Relaxed structures: Ta9Cu

Hydrostatic pressure was applied to Ta9Cu. The atoms and the lattice relaxed at each pressure.

Ta9Cu (Cmmm), at 1.5 GPa, relaxed in r2SCAN (VASP):
{"group": "Cmmm", "cell": {"a": 3.344, "b": 4.591, "c": 22.662}, "sites": [["Cu", "2c", 0, 0.5, 0.5], ["Ta", "2a", 0, 0, 0], ["Ta", "4k", 0, 0, 0.2061], ["Ta", "4k", 0, 0, 0.4094], ["Ta", "4l", 0, 0.5, 0.103], ["Ta", "4l", 0, 0.5, 0.3092]]}

Ta9Cu (Cmmm), at 1.5 GPa, relaxed in PBEsol (VASP):
{"group": "Cmmm", "cell": {"a": 3.309, "b": 4.555, "c": 22.561}, "sites": [["Cu", "2c", 0, 0.5, 0.5], ["Ta", "2a", 0, 0, 0], ["Ta", "4k", 0, 0, 0.2056], ["Ta", "4k", 0, 0, 0.4091], ["Ta", "4l", 0, 0.5, 0.1028], ["Ta", "4l", 0, 0.5, 0.3086]]}

Ta9Cu (Cmmm), at 3 GPa, relaxed in r2SCAN (VASP):
{"group": "Cmmm", "cell": {"a": 3.336, "b": 4.578, "c": 22.607}, "sites": [["Cu", "2c", 0, 0.5, 0.5], ["Ta", "2a", 0, 0, 0], ["Ta", "4k", 0, 0, 0.2061], ["Ta", "4k", 0, 0, 0.4096], ["Ta", "4l", 0, 0.5, 0.103], ["Ta", "4l", 0, 0.5, 0.3092]]}

Ta9Cu (Cmmm), at 3 GPa, relaxed in PBEsol (VASP):
{"group": "Cmmm", "cell": {"a": 3.301, "b": 4.543, "c": 22.511}, "sites": [["Cu", "2c", 0, 0.5, 0.5], ["Ta", "2a", 0, 0, 0], ["Ta", "4k", 0, 0, 0.2057], ["Ta", "4k", 0, 0, 0.4093], ["Ta", "4l", 0, 0.5, 0.1028], ["Ta", "4l", 0, 0.5, 0.3086]]}

Ta9Cu (Cmmm), at 4.5 GPa, relaxed in r2SCAN (VASP):
{"group": "Cmmm", "cell": {"a": 3.328, "b": 4.567, "c": 22.557}, "sites": [["Cu", "2c", 0, 0.5, 0.5], ["Ta", "2a", 0, 0, 0], ["Ta", "4k", 0, 0, 0.2061], ["Ta", "4k", 0, 0, 0.4097], ["Ta", "4l", 0, 0.5, 0.103], ["Ta", "4l", 0, 0.5, 0.3092]]}

Ta9Cu (Cmmm), at 4.5 GPa, relaxed in PBEsol (VASP):
{"group": "Cmmm", "cell": {"a": 3.294, "b": 4.532, "c": 22.461}, "sites": [["Cu", "2c", 0, 0.5, 0.5], ["Ta", "2a", 0, 0, 0], ["Ta", "4k", 0, 0, 0.2057], ["Ta", "4k", 0, 0, 0.4094], ["Ta", "4l", 0, 0.5, 0.1028], ["Ta", "4l", 0, 0.5, 0.3086]]}
